Relaxed structures from a DFT study of an O vacancy holding one H in amorphous In-Ga-Zn oxide (In:Ga:Zn = 2:1:1)

They can include metastable forms and reference structures, such as a clean host or a free molecule. Learned potentials proposed many of the starting structures, and made any amorphous part.

A periodic cell (Ga18HIn36O98Zn18, charge +1), relaxed in r2SCAN:
171
Lattice="13.1053 0 0 0 13.1053 0 0 0 13.1053" pbc="T T T"
O 2.011 2.038 0.081
O 4.929 11.278 0.087
O 4.292 3.621 0.233
In 8.484 12.727 0.168
O 10.541 6.706 0.312
O 12.352 0.791 0.447
O 2.077 5.412 0.427
Zn 11.698 11.629 0.379
O 9.003 4.293 0.466
In 11.076 4.581 0.48
In 2.87 11.015 0.469
Ga 1.072 0.569 0.633
O 6.566 0.302 0.687
Ga 9.075 9.54 0.717
In 5.958 2.446 0.911
In 7.959 6.121 0.855
In 4.192 5.663 0.998
O 7.807 8.206 1.032
O 1.84 9.382 1.253
In 0.948 6.888 1.428
O 10.062 12.533 1.531
O 4.925 8.635 1.628
In 2.712 2.821 1.931
O 12.398 5.555 1.895
O 6.149 5.738 1.901
In 11.064 1.236 1.971
In 5.513 12.097 2.043
O 4.411 1.445 2.118
O 12.433 11.201 2.054
O 10.839 3.26 2.341
Ga 0.401 9.798 2.316
O 1.531 0.141 2.359
O 12.696 8.175 2.424
O 9.852 9.479 2.412
In 10.742 7.492 2.531
O 3.618 11.189 2.48
O 0.619 2.831 2.567
O 7.077 3.058 2.61
O 2.676 7.067 2.622
O 6.992 10.777 2.725
O 3.807 4.41 2.751
O 9.194 6.035 2.814
In 6.659 8.748 2.775
In 3.303 9.036 2.942
In 8.96 3.9 3.005
In 10.717 11.26 3.276
In 12.604 4.249 3.506
O 6.198 0.125 3.717
In 5.813 4.525 3.682
Zn 2.253 11.95 3.708
O 11.633 0.536 3.817
O 1.453 9.945 3.912
In 0.575 1.173 3.958
Ga 4.412 1.23 3.989
Zn 3.092 5.779 3.954
Zn 7.163 1.687 4.055
O 2.671 2.14 4.212
Zn 7.488 11.785 4.31
O 6.984 7.77 4.541
O 4.771 9.201 4.46
O 8.944 2.135 4.64
O 9.336 12.012 4.597
O 10.356 7.815 4.711
O 5.436 2.59 4.849
O 7.803 4.663 4.765
O 3.804 12.757 4.8
O 4.79 5.879 4.884
In 8.612 6.612 4.954
O 11.886 10.468 5.022
Zn 10.121 0.617 5.125
O 11.485 4.994 5.052
O 1.672 5.123 5.107
O 1.077 12.671 5.244
Ga 0.306 9.385 5.282
O 0.222 2.785 5.423
Ga 5.167 7.605 5.42
Zn 4.718 10.966 5.356
Ga 2.039 3.33 5.486
O 0.276 7.541 5.535
Zn 10.368 9.505 5.763
O 6.468 11.536 6.023
O 3.115 7.74 6.113
In 11.521 6.787 6.298
In 8.283 3.343 6.352
Ga 1.731 6.564 6.361
In 12.069 3.816 6.713
In 2.786 12.929 6.673
Zn 4.9 2.535 6.766
In 12.78 12.13 6.752
O 10.947 0.208 6.886
O 9.502 6.314 6.911
O 0.735 10.187 6.919
O 3.524 10.993 6.861
O 2.923 2.895 6.982
O 5.839 7.387 7.094
O 9.209 10.249 7.079
O 6.888 2.062 7.264
O 10.136 3.245 7.263
Ga 7.464 10.794 7.344
Zn 6.371 0.183 7.398
O 11.17 8.55 7.43
In 2.614 9.263 7.454
O 4.49 0.663 7.699
O 1.077 0.316 7.817
O 7.511 4.668 7.932
O 2.123 5.398 7.949
O 12.384 5.541 7.914
Zn 5.77 5.67 7.866
Zn 10.733 1.712 8.185
O 1.02 7.849 8.165
O 7.867 12.402 8.227
O 4.957 3.945 8.314
In 9.958 12.05 8.397
Ga 8.958 5.623 8.539
O 12.475 2.762 8.636
Ga 3.103 3.909 8.628
Zn 5.529 8.483 8.625
O 11.971 11.362 8.616
In 9.467 8.769 8.703
In 12.676 9.336 8.68
O 7.06 9.634 8.683
Ga 0.812 1.632 9.046
Zn 6.674 3.137 8.958
Ga 0.865 6.243 9.012
O 3.817 9.179 9.138
O 8.361 7.189 9.408
Zn 3.692 0.623 9.478
O 2.426 2.368 9.597
O 10.136 0.763 9.729
O 5.5 6.659 9.716
O 9.336 10.588 9.868
O 2.662 12.093 9.918
In 11.701 4.277 9.979
O 9.764 4.849 9.993
O 11.224 8.618 10.195
Ga 3.76 10.656 10.194
O 7.797 2.76 10.41
O 0.788 9.853 10.386
O 5.392 11.434 10.414
O 3.264 4.619 10.535
O 0.066 5.596 10.532
O 2.303 7.066 10.531
O 0.195 0.872 10.581
In 7.373 10.702 10.598
Ga 8.606 1.187 10.73
Ga 7.05 7.103 10.729
In 0.678 11.944 10.717
Ga 4.013 6.315 10.758
O 4.537 1.309 11.081
Zn 10.77 10.453 11.087
O 7.567 12.844 11.186
O 6.621 8.806 11.306
Ga 1.731 8.616 11.373
In 11.526 1.165 11.619
Zn 8.468 4.182 11.592
O 11.784 11.977 11.624
In 3.256 2.828 11.704
Zn 1.454 5.665 11.812
O 3.24 9.665 11.825
O 11.588 3.375 11.891
O 7.475 5.839 11.918
In 5.562 12.891 11.928
In 11.58 7.857 12.093
O 9.554 1.207 12.377
O 4.518 6.905 12.421
O 0.514 7.72 12.515
H 6.971 2.829 12.653
O 1.44 12.169 12.721
In 5.179 8.931 12.753
O 8.183 10.754 12.765
O 10.732 9.632 12.886

A periodic cell (Ga18HIn36O98Zn18, charge +1), relaxed in HSE06:
171
Lattice="13.1053 0 0 0 13.1053 0 0 0 13.1053" pbc="T T T"
O 2.042 2.093 0.126
O 4.438 3.594 0.102
O 4.909 11.258 0.102
In 8.476 12.764 0.175
O 2.197 5.522 0.369
O 10.529 6.74 0.352
Zn 11.638 11.604 0.411
O 12.375 0.851 0.457
O 9.021 4.314 0.451
In 11.076 4.597 0.469
In 2.86 11.001 0.479
O 6.546 0.248 0.711
Ga 1.086 0.615 0.661
In 7.998 6.137 0.838
Ga 9.031 9.592 0.756
In 5.987 2.399 0.91
In 4.311 5.556 0.854
O 7.834 8.205 1.094
O 1.801 9.399 1.246
In 0.955 6.891 1.374
O 10.062 12.574 1.532
O 4.875 8.602 1.615
O 12.515 5.455 1.756
O 6.19 5.718 1.867
In 11.09 1.252 1.979
In 2.702 2.767 2.015
O 4.42 1.464 2.131
O 12.425 11.193 2.072
In 5.511 12.041 2.055
O 10.824 3.266 2.34
O 12.628 8.149 2.342
Ga 0.363 9.761 2.329
O 1.527 0.187 2.391
O 9.839 9.552 2.431
In 10.662 7.581 2.543
O 3.6 11.176 2.483
O 0.617 2.814 2.637
O 7.084 3.061 2.599
O 3.833 4.405 2.64
O 9.221 6.031 2.827
O 2.444 7.158 2.788
In 6.594 8.707 2.775
O 6.949 10.723 2.76
In 3.262 9.034 2.942
In 8.955 3.902 3
In 10.735 11.301 3.307
In 12.6 4.281 3.445
In 5.818 4.52 3.65
O 6.194 0.108 3.708
Zn 2.234 11.954 3.707
O 11.624 0.538 3.818
Zn 3.096 5.75 3.833
O 1.41 9.948 3.912
In 0.554 1.168 4.011
Ga 4.429 1.202 3.996
Zn 7.153 1.685 4.038
O 2.691 2.135 4.225
Zn 7.477 11.754 4.32
O 4.746 9.164 4.441
O 6.963 7.728 4.518
O 8.928 2.139 4.635
O 9.323 12.028 4.59
O 7.797 4.657 4.749
O 10.331 7.822 4.72
O 5.436 2.586 4.833
O 4.764 5.87 4.814
O 3.795 12.74 4.806
In 8.599 6.603 4.944
O 11.559 5.003 5.024
O 1.699 5.078 5.039
O 11.867 10.439 5.025
Zn 10.109 0.626 5.134
Ga 0.304 9.396 5.309
O 1.059 12.663 5.27
Ga 5.141 7.575 5.404
Zn 4.703 10.919 5.372
O 0.247 2.733 5.503
Ga 2.038 3.308 5.498
O 0.295 7.548 5.61
Zn 10.366 9.501 5.807
O 6.454 11.497 6.032
O 3.119 7.728 6.156
In 8.285 3.349 6.338
Ga 1.783 6.503 6.256
In 11.515 6.794 6.28
In 12.061 3.81 6.687
In 2.783 12.879 6.677
Zn 4.899 2.55 6.762
O 3.466 10.938 6.836
In 12.785 12.138 6.799
O 10.95 0.198 6.889
O 9.518 6.247 6.856
O 0.707 10.19 6.946
O 2.946 2.934 6.989
O 5.833 7.38 7.067
O 9.195 10.247 7.112
O 6.883 2.076 7.248
O 10.148 3.206 7.202
Zn 6.361 0.195 7.382
Ga 7.454 10.796 7.367
O 11.141 8.519 7.474
In 2.562 9.223 7.494
O 4.471 0.644 7.686
O 1.096 0.313 7.833
O 7.537 4.67 7.923
O 2.107 5.422 7.893
O 12.368 5.542 7.859
Zn 5.805 5.678 7.877
Zn 10.748 1.709 8.182
O 7.859 12.419 8.203
O 4.965 3.963 8.317
O 0.983 7.921 8.322
In 9.931 12.066 8.393
Ga 8.981 5.639 8.514
O 12.474 2.768 8.635
Ga 3.108 3.938 8.625
Zn 5.527 8.488 8.591
O 11.913 11.35 8.603
In 12.636 9.359 8.726
O 7.047 9.652 8.713
In 9.467 8.807 8.753
Zn 6.692 3.147 8.946
Ga 0.785 6.222 8.906
Ga 0.815 1.641 9.046
O 3.827 9.201 9.123
O 8.374 7.2 9.383
Zn 3.686 0.618 9.473
O 2.422 2.388 9.597
O 10.119 0.766 9.719
O 5.534 6.682 9.699
O 9.803 4.855 9.948
O 9.315 10.624 9.893
O 2.665 12.083 9.926
In 11.717 4.25 10.002
Ga 3.762 10.652 10.204
O 11.194 8.654 10.252
O 7.806 2.77 10.408
O 0.748 9.902 10.443
O 3.285 4.632 10.52
O 0.142 5.51 10.461
O 5.392 11.418 10.452
O 0.186 0.875 10.574
O 2.366 7.101 10.57
In 7.364 10.705 10.634
Ga 8.6 1.191 10.731
Ga 4.045 6.334 10.733
Ga 7.066 7.127 10.726
In 0.719 11.973 10.788
O 4.505 1.264 11.1
Zn 10.777 10.505 11.088
O 7.549 12.86 11.197
Ga 1.709 8.625 11.353
O 6.653 8.814 11.356
In 11.533 1.158 11.634
Zn 8.495 4.202 11.566
In 3.271 2.819 11.692
Zn 1.519 5.674 11.749
O 11.813 11.998 11.664
O 3.229 9.665 11.829
O 11.565 3.372 11.894
O 7.539 5.872 11.903
In 5.553 12.874 11.95
In 11.552 7.927 12.164
O 9.565 1.192 12.359
O 4.65 6.882 12.374
O 0.481 7.718 12.479
H 7.093 2.655 12.7
In 5.151 8.925 12.745
O 1.509 12.241 12.746
O 8.149 10.796 12.805
O 10.687 9.692 12.91

A periodic cell (Ga18HIn36O98Zn18, charge +1), relaxed in r2SCAN:
171
Lattice="13.1053 0 0 0 13.1053 0 0 0 13.1053" pbc="T T T"
O 2.144 2.084 0.118
O 4.908 11.374 0.053
In 8.492 12.765 0.158
O 2.268 5.42 0.32
O 12.406 0.875 0.43
O 8.976 4.258 0.405
O 10.487 6.705 0.39
In 2.85 10.99 0.435
Zn 11.659 11.597 0.399
In 11.045 4.546 0.483
O 6.572 0.473 0.585
Ga 1.112 0.61 0.601
In 4.382 5.477 0.808
Ga 8.982 9.619 0.786
In 8.023 6.116 0.886
O 7.811 8.201 1.118
In 5.903 2.373 1.171
O 1.783 9.353 1.187
In 0.968 6.826 1.304
O 10.094 12.566 1.502
O 4.868 8.618 1.575
O 12.557 5.394 1.714
O 6.21 5.604 1.888
In 11.109 1.264 1.957
In 5.479 12.087 1.978
In 2.598 2.643 2.119
O 12.463 11.19 2.05
O 4.327 1.361 2.161
O 10.826 3.273 2.347
O 12.622 8.097 2.312
Ga 0.347 9.713 2.289
O 1.554 0.233 2.358
O 9.829 9.565 2.45
O 3.576 11.149 2.433
In 10.633 7.584 2.549
O 3.868 4.264 2.565
O 7.002 10.781 2.586
O 0.542 2.762 2.655
O 7.137 2.946 2.715
O 2.45 7.071 2.73
In 6.558 8.782 2.801
O 9.221 5.981 2.87
In 3.224 8.983 2.879
In 8.994 3.849 3.187
In 10.762 11.326 3.299
In 12.618 4.306 3.471
O 6.177 0.119 3.574
In 5.844 4.474 3.718
Zn 3.094 5.637 3.738
Zn 2.243 11.934 3.662
O 11.597 0.491 3.809
O 1.407 9.906 3.873
In 0.513 1.117 4.037
Ga 4.463 1.135 4.04
Zn 7.469 11.754 4.243
O 2.677 2.068 4.283
O 4.712 9.085 4.348
Zn 7.196 1.554 4.379
O 6.89 7.626 4.448
O 9.32 12.04 4.558
O 9.026 2.252 4.734
O 10.311 7.847 4.73
O 4.685 5.792 4.824
O 3.822 12.653 4.787
O 5.429 2.546 4.894
O 7.746 4.67 4.852
O 1.658 5.027 4.965
O 11.506 5.007 5.027
In 8.571 6.625 4.973
O 11.892 10.458 5.03
Zn 10.071 0.626 5.143
O 1.079 12.601 5.237
Ga 0.32 9.387 5.3
Zn 4.691 10.819 5.345
Ga 5.095 7.524 5.365
O 0.216 2.713 5.51
Ga 2.016 3.272 5.526
O 0.294 7.526 5.584
H 7.317 0.415 5.732
O 6.553 10.885 5.733
Zn 10.366 9.538 5.787
O 3.115 7.705 6.119
Ga 1.788 6.468 6.182
In 11.5 6.811 6.29
In 8.269 3.418 6.487
In 12.039 3.816 6.695
In 2.819 12.838 6.663
Zn 4.907 2.562 6.837
O 3.501 10.888 6.838
In 12.783 12.12 6.785
O 10.946 0.218 6.889
O 9.501 6.266 6.886
O 0.718 10.18 6.942
O 2.942 2.935 7.009
O 5.83 7.377 7.023
O 9.258 10.325 7.107
Zn 6.545 0.363 7.231
Ga 7.449 10.759 7.261
O 10.138 3.289 7.352
O 6.865 2.255 7.495
O 11.148 8.545 7.466
In 2.565 9.183 7.504
O 4.543 0.63 7.607
O 1.114 0.318 7.79
O 2.076 5.418 7.848
O 12.329 5.553 7.884
Zn 5.784 5.704 7.876
O 7.518 4.751 8.071
Zn 10.779 1.713 8.182
O 7.773 12.342 8.203
O 0.974 7.928 8.328
O 4.926 4.028 8.365
In 9.906 12.086 8.386
Zn 5.559 8.506 8.546
O 12.505 2.761 8.611
Ga 3.077 3.961 8.631
Ga 9.003 5.686 8.572
O 11.951 11.399 8.645
In 9.453 8.846 8.734
In 12.63 9.373 8.742
O 7.122 9.606 8.655
Ga 0.768 6.227 8.883
Ga 0.848 1.638 9.022
O 3.857 9.171 9.126
Zn 6.615 3.273 9.153
Zn 3.74 0.611 9.38
O 8.427 7.233 9.452
O 2.438 2.399 9.595
O 10.081 0.816 9.721
O 5.556 6.717 9.687
O 9.338 10.661 9.896
O 2.674 12.1 9.871
In 11.735 4.235 9.987
O 9.817 4.875 10.005
Ga 3.758 10.654 10.17
O 11.191 8.661 10.265
O 0.186 5.475 10.444
O 0.772 9.894 10.445
O 5.383 11.445 10.384
O 0.188 0.885 10.549
O 3.283 4.655 10.546
In 7.358 10.756 10.534
O 7.671 2.819 10.65
O 2.382 7.105 10.566
Ga 4.07 6.367 10.719
Ga 7.077 7.162 10.739
In 0.691 11.973 10.711
Ga 8.586 1.266 10.758
O 4.584 1.33 10.955
Zn 10.758 10.494 11.121
O 7.576 12.882 11.162
O 6.661 8.868 11.31
Ga 1.712 8.61 11.37
Zn 8.568 4.311 11.547
In 11.524 1.159 11.615
In 3.357 2.826 11.68
Zn 1.587 5.587 11.698
O 11.793 12.006 11.657
O 3.254 9.667 11.816
O 11.579 3.355 11.883
O 7.536 5.922 11.934
In 5.565 12.93 11.862
In 11.516 7.902 12.182
O 9.557 1.241 12.388
O 4.687 6.873 12.37
O 0.466 7.677 12.459
In 5.193 8.926 12.722
O 1.498 12.234 12.687
O 8.117 10.809 12.794
O 10.661 9.683 12.935
O 4.836 3.569 13.009

A periodic cell (Ga18HIn36O98Zn18, charge +1), relaxed in HSE06:
171
Lattice="13.1053 0 0 0 13.1053 0 0 0 13.1053" pbc="T T T"
O 2.146 2.106 0.147
O 4.882 11.432 0.072
In 8.495 12.778 0.161
O 2.272 5.445 0.305
O 12.423 0.928 0.435
O 8.98 4.28 0.385
O 10.515 6.72 0.378
Zn 11.608 11.542 0.412
In 11.033 4.559 0.462
In 2.861 10.994 0.456
O 6.586 0.477 0.588
Ga 1.115 0.629 0.631
In 4.375 5.438 0.797
Ga 8.974 9.616 0.784
In 8.002 6.106 0.873
O 7.836 8.183 1.146
In 5.881 2.344 1.184
O 1.782 9.376 1.196
In 0.966 6.821 1.289
O 10.098 12.579 1.498
O 4.871 8.666 1.565
O 12.574 5.365 1.662
O 6.196 5.609 1.875
In 11.133 1.254 1.964
In 5.487 12.057 1.988
O 12.448 11.166 2.058
O 4.305 1.375 2.17
In 2.587 2.648 2.151
O 10.804 3.264 2.322
O 12.613 8.081 2.287
Ga 0.343 9.697 2.3
O 1.529 0.25 2.39
O 9.846 9.567 2.429
In 10.621 7.592 2.531
O 3.573 11.147 2.451
O 3.856 4.269 2.558
O 6.988 10.764 2.619
O 0.545 2.772 2.708
O 7.12 2.967 2.689
O 2.433 7.089 2.718
In 6.552 8.772 2.793
O 9.235 5.966 2.853
In 3.22 8.987 2.875
In 8.977 3.838 3.162
In 10.763 11.314 3.304
In 12.563 4.306 3.415
O 6.159 0.117 3.557
In 5.837 4.476 3.7
Zn 3.089 5.654 3.725
Zn 2.233 11.943 3.671
O 11.605 0.514 3.813
O 1.396 9.895 3.878
Ga 4.453 1.131 4.039
In 0.511 1.129 4.078
O 2.676 2.073 4.298
O 4.702 9.071 4.344
Zn 7.461 11.755 4.27
Zn 7.177 1.559 4.368
O 6.907 7.643 4.446
O 9.325 12.041 4.534
O 9.01 2.256 4.708
O 10.308 7.829 4.714
O 7.746 4.669 4.827
O 4.698 5.81 4.787
O 3.809 12.661 4.797
O 5.422 2.548 4.875
In 8.574 6.615 4.939
O 1.692 5.03 4.981
O 11.546 4.995 5.012
O 11.877 10.421 5.015
Zn 10.068 0.625 5.133
Ga 0.313 9.385 5.306
O 1.064 12.604 5.262
Ga 5.108 7.524 5.359
Zn 4.683 10.806 5.354
Ga 2.02 3.278 5.538
O 0.243 2.684 5.578
O 0.297 7.528 5.618
H 7.329 0.392 5.708
Zn 10.37 9.514 5.807
O 6.538 10.899 5.766
O 3.109 7.705 6.143
Ga 1.798 6.46 6.185
In 11.497 6.801 6.266
In 8.284 3.432 6.46
In 12.043 3.809 6.685
In 2.819 12.829 6.667
Zn 4.907 2.569 6.831
O 9.509 6.226 6.84
O 3.464 10.879 6.822
In 12.792 12.126 6.817
O 10.95 0.202 6.884
O 2.96 2.959 7.014
O 5.812 7.381 7.024
O 0.703 10.172 6.95
O 9.24 10.294 7.12
Zn 6.545 0.373 7.217
O 10.149 3.255 7.298
Ga 7.44 10.751 7.286
O 6.869 2.272 7.449
O 11.14 8.512 7.48
In 2.55 9.178 7.51
O 4.533 0.628 7.61
O 1.128 0.309 7.81
O 12.329 5.548 7.844
O 2.071 5.422 7.859
Zn 5.8 5.712 7.889
O 7.535 4.756 8.048
Zn 10.785 1.702 8.175
O 7.784 12.354 8.175
O 4.933 4.039 8.38
O 0.974 7.94 8.387
In 9.89 12.082 8.368
Ga 9.017 5.697 8.542
Zn 5.545 8.512 8.544
O 12.497 2.763 8.626
Ga 3.084 3.963 8.639
O 11.903 11.364 8.611
In 12.627 9.374 8.742
O 7.097 9.625 8.689
In 9.47 8.862 8.755
Ga 0.733 6.219 8.851
Ga 0.843 1.638 9.028
Zn 6.641 3.271 9.121
O 3.847 9.203 9.117
Zn 3.734 0.624 9.388
O 8.435 7.244 9.421
O 2.427 2.407 9.601
O 10.078 0.796 9.703
O 5.563 6.73 9.698
O 9.325 10.667 9.903
O 2.688 12.106 9.907
In 11.74 4.226 9.998
O 9.836 4.881 9.964
Ga 3.769 10.662 10.184
O 11.199 8.678 10.274
O 0.179 5.48 10.423
O 5.395 11.431 10.427
O 0.178 0.868 10.543
O 0.772 9.918 10.455
O 7.7 2.807 10.616
O 3.288 4.645 10.564
O 2.42 7.119 10.598
In 7.359 10.744 10.574
Ga 8.596 1.247 10.745
Ga 4.086 6.349 10.73
Ga 7.096 7.173 10.724
In 0.734 11.984 10.776
O 4.568 1.321 10.979
Zn 10.784 10.521 11.09
O 7.572 12.879 11.169
O 6.671 8.858 11.348
Ga 1.714 8.62 11.357
Zn 8.572 4.313 11.519
In 11.537 1.15 11.63
In 3.358 2.818 11.698
Zn 1.595 5.602 11.672
O 11.825 12.006 11.683
O 3.262 9.67 11.828
O 11.561 3.355 11.877
O 7.567 5.939 11.915
In 5.57 12.937 11.872
In 11.527 7.929 12.189
O 9.57 1.216 12.365
O 4.713 6.835 12.38
O 0.466 7.699 12.454
In 5.16 8.878 12.706
O 1.534 12.263 12.724
O 8.11 10.825 12.822
O 10.643 9.695 12.915
O 4.844 3.546 13.014
